Relaxed crystal structures

Fe2B2O5 (P-1), relaxed in r2SCAN:
{"group": "P-1", "cell": {"a": 3.254, "b": 6.124, "c": 9.314, "alpha": 104.24, "beta": 90.38, "gamma": 91.63}, "sites": [["Fe", "2i", 0.2386, 0.3618, 0.0996], ["Fe", "2i", 0.2663, 0.7896, 0.6374], ["B", "2i", 0.3029, 0.3199, 0.6454], ["B", "2i", 0.3378, 0.8752, 0.1681], ["O", "2i", 0.2158, 0.0873, 0.1776], ["O", "2i", 0.2322, 0.2713, 0.4981], ["O", "2i", 0.2585, 0.5268, 0.7391], ["O", "2i", 0.2584, 0.6888, 0.0566], ["O", "2i", 0.435, 0.1406, 0.7039]]}
